Relaxed structures: Fd-3m Ag2MoO4(110) on Fm-3m CaF2(110)

1 cell of Ag2MoO4(110) on 3 of CaF2(110), with [1-10] along [1-1-2]; the film is strained by +1.7% and +1.7% in the plane and −2.1% along its normal. The learned potential PET-MAD placed the film on the substrate, for up to three pairs of terminations. DFT then relaxed up to 6 Å on each side of the interface, with the rest of the substrate held and the rest of the film rigid, and the same atoms of each slab alone.

The interface (24 Ag, 30 Ca, 60 F, 12 Mo and 48 O atoms), relaxed in r2SCAN+rVV10:
174
Lattice="3.8374 5.4269 0 -7.6747 5.4269 0 0 0 51.2" pbc="T T F"
F 0.003 1.426 6.597
F -3.834 4 6.605
F 0.003 4 6.605
F -3.835 6.853 6.597
F 0.003 6.853 6.597
F -3.834 9.427 6.605
Ca -1.916 2.713 6.784
Ca -5.753 8.14 6.784
Ca -1.916 8.14 6.784
Ca -7.673 5.427 8.456
Ca -3.836 5.427 8.456
Ca 0.001 5.427 8.456
F -5.754 4.078 8.56
F -1.916 4.078 8.56
F 1.921 4.078 8.56
F -5.754 6.775 8.559
F -1.917 6.775 8.559
F 1.921 6.775 8.559
F 0.001 1.355 10.442
F -3.836 4.071 10.443
F 0.001 4.071 10.443
F -3.836 6.782 10.442
F 0.001 6.782 10.442
F -3.836 9.498 10.443
Ca -1.918 2.713 10.478
Ca 1.919 2.713 10.478
Ca -1.918 8.14 10.478
Ca 0 0 12.372
F -1.919 1.357 12.372
F -5.756 4.07 12.372
F -1.919 4.07 12.372
F 1.919 4.07 12.372
Ca -3.837 5.427 12.372
Ca 0 5.427 12.372
F -5.756 6.784 12.372
F -1.919 6.784 12.372
F 0 1.357 14.291
Ca -1.919 2.713 14.291
Ca 1.919 2.713 14.291
F -3.837 4.07 14.291
F 0 4.07 14.291
F -3.837 6.784 14.291
F 0 6.784 14.291
Ca -1.919 8.14 14.291
F -3.837 9.497 14.291
Ca 0 0 16.209
F -1.919 1.357 16.209
F -5.756 4.07 16.209
F -1.919 4.07 16.209
F 1.919 4.07 16.209
Ca -3.837 5.427 16.209
Ca 0 5.427 16.209
F -5.756 6.784 16.209
F -1.919 6.784 16.209
F 0 1.357 18.128
Ca -1.919 2.713 18.128
Ca 1.919 2.713 18.128
F -3.837 4.07 18.128
F 0 4.07 18.128
F -3.837 6.784 18.128
F 0 6.784 18.128
Ca -1.919 8.14 18.128
F -3.837 9.497 18.128
F -1.927 4.064 20.038
F 1.944 4.09 20.007
Ca -7.637 5.426 20.032
Ca -0.016 5.437 20.007
F -5.728 6.79 20.014
F -1.867 1.344 20.068
Ca -3.844 5.398 20.064
F -1.982 6.781 20.082
F -1.918 9.485 20.057
F 0.04 4.034 21.849
F -0.039 6.789 21.88
Ca -5.723 8.184 21.872
F -3.83 9.481 21.936
F 0.211 1.322 22.04
Ca -1.899 2.675 21.991
F -3.853 4.029 21.963
F -3.96 6.74 22.108
Ca -1.934 8.107 22.072
F 1.957 6.54 23.632
F -1.86 4.07 23.737
Ca -0.009 5.404 23.684
F 1.917 3.912 23.833
Ca -3.816 10.784 23.834
F -5.768 4.089 23.905
Ca -3.764 5.292 23.9
F -1.903 6.701 23.919
F -5.759 6.556 24.75
Ag 1.645 3.31 26.008
O -0.189 5.164 25.996
O -2.152 2.34 26.124
O 3.123 5.172 26.15
O -3.173 5.324 26.23
Mo -1.58 5.685 26.94
Ag -3.267 8.842 26.887
Mo -1.192 1.286 27.041
Ag -5.288 5.869 27.026
O -1.497 7.462 27.237
O 0.372 2.118 27.409
O -1.444 4.838 28.483
O 1.773 6.414 28.552
Ag -4.273 3.311 28.651
O -6.481 4.826 28.789
O -4.22 7.222 28.783
Ag 1.364 3.349 28.869
Ag -1.634 3.094 30.086
Ag 0.226 5.818 30.139
O -3.635 4.722 30.218
Mo -3.496 6.517 30.24
O 2.534 4.439 30.305
Mo -7.37 5.213 30.278
O 0.193 1.542 30.437
O -1.825 7.068 30.37
O -4.349 7.114 31.682
O -2.672 9.996 31.686
Ag 1.286 3.126 31.817
Ag -0.63 8.554 31.818
O -0.745 4.569 31.956
O 1.41 7.115 31.954
O 0.042 1.713 33.418
O -3.22 4.542 33.415
O 2.212 4.725 33.42
Mo -1.566 5.171 33.417
Ag -5.424 5.838 33.417
Mo 2.225 6.51 33.418
O -1.553 6.955 33.415
Ag -3.505 8.554 33.416
O -0.753 4.57 34.884
O 1.407 7.114 34.88
Ag 1.289 3.127 35.015
Ag -0.632 8.553 35.015
O -4.346 7.115 35.151
O -2.663 9.996 35.153
O 0.365 1.529 36.612
Ag -1.587 3.127 36.614
O 2.536 4.542 36.613
O -3.544 4.725 36.617
Ag 0.332 5.838 36.615
Mo -3.531 6.51 36.616
O -1.877 7.14 36.615
Mo -3.485 10.598 36.615
O -4.349 7.114 38.078
O -2.672 9.996 38.082
Ag 1.286 3.126 38.213
Ag -0.63 8.554 38.213
O 1.41 7.115 38.349
O -0.745 4.569 38.351
O -3.308 4.581 39.728
O -1.609 6.991 39.711
O 0.089 1.689 39.829
O 2.235 4.74 39.842
Mo -1.639 5.207 39.753
Mo 2.248 6.522 39.796
Ag -5.374 5.937 39.908
Ag -3.579 8.474 39.903
O -0.83 4.652 41.21
O 1.363 7.169 41.191
Ag -0.609 8.538 41.297
Ag 1.621 2.908 41.436
O -2.578 9.941 41.578
O -3.725 6.69 41.78
O 0.331 1.552 42.884
O 2.474 4.595 42.899
Ag -1.272 3.012 42.961
Ag 0.568 5.621 42.963
Mo -3.52 10.621 42.96
Mo -2.944 6.17 43.288
O -2.926 4.352 43.444
O -1.231 6.79 43.398
Ag -4.843 3.464 44.113
O -2.789 10.111 44.452
O -3.849 6.824 44.565

The strained slab of Fd-3m Ag2MoO4(110) alone (24 Ag, 12 Mo and 48 O atoms), relaxed in r2SCAN+rVV10:
84
Lattice="3.8374 5.4269 0 -7.6747 5.4269 0 0 0 33.6" pbc="T T F"
O -1.724 1.623 7.308
O -0.768 4.637 7.373
Ag 1.232 3.837 7.7
O -4.409 9.949 8.008
Mo -0.796 0.848 8.498
O 0.838 1.677 8.588
O -3.255 4.591 8.814
Mo -1.557 5.127 8.844
Ag -5.127 5.699 8.822
Ag -3.036 8.432 8.757
O -1.479 6.911 9.007
O 2.168 6.436 10.03
O -0.716 4.367 10.242
Ag -4.268 3.034 10.406
Ag 1.385 3.098 10.507
O -6.514 4.638 10.56
O -4.252 7.201 10.576
Ag 0.451 5.918 11.782
Ag -1.653 2.982 11.908
O -3.519 4.704 11.891
Mo -3.448 6.487 11.986
O -1.753 7.028 12.018
Mo -3.525 10.581 12.02
O 0.331 1.501 12.104
O 2.494 4.485 12.06
O -4.314 7.064 13.424
O -2.637 9.946 13.428
Ag 1.321 3.076 13.559
Ag -0.595 8.504 13.559
O -0.71 4.519 13.697
O 1.445 7.065 13.695
O 0.077 1.663 15.159
O -3.186 4.492 15.157
O 2.246 4.675 15.161
Mo -1.531 5.121 15.159
Ag -5.389 5.788 15.159
Mo 2.26 6.46 15.16
O -1.519 6.905 15.156
Ag -3.471 8.504 15.158
O -0.718 4.519 16.626
O 1.442 7.064 16.622
Ag 1.323 3.077 16.757
Ag -0.598 8.503 16.757
O -4.311 7.065 16.893
O -2.629 9.946 16.895
O 0.4 1.478 18.354
Ag -1.552 3.077 18.356
O 2.571 4.492 18.355
O -3.509 4.675 18.359
Ag 0.367 5.788 18.356
Mo -3.496 6.46 18.357
O -1.842 7.09 18.357
Mo -3.45 10.548 18.356
O -4.314 7.064 19.819
O -2.637 9.946 19.823
Ag 1.321 3.076 19.954
Ag -0.595 8.504 19.954
O -0.71 4.519 20.093
O 1.445 7.065 20.091
O -3.273 4.531 21.469
Mo -1.605 5.157 21.495
Mo 2.283 6.472 21.538
O -1.574 6.94 21.452
O 0.124 1.639 21.571
O 2.269 4.69 21.584
Ag -5.339 5.887 21.649
Ag -3.545 8.424 21.645
O 1.398 7.119 22.933
O -0.795 4.602 22.951
Ag -0.574 8.488 23.038
Ag 1.656 2.858 23.177
O -2.543 9.891 23.32
O -3.69 6.64 23.521
O 0.365 1.502 24.626
O 2.509 4.545 24.641
Ag -1.237 2.962 24.702
Ag 0.602 5.571 24.704
Mo -3.485 10.57 24.702
Mo -2.91 6.12 25.029
O -1.196 6.74 25.14
O -2.891 4.302 25.185
Ag -4.808 3.414 25.855
O -2.754 10.061 26.193
O -3.814 6.774 26.306
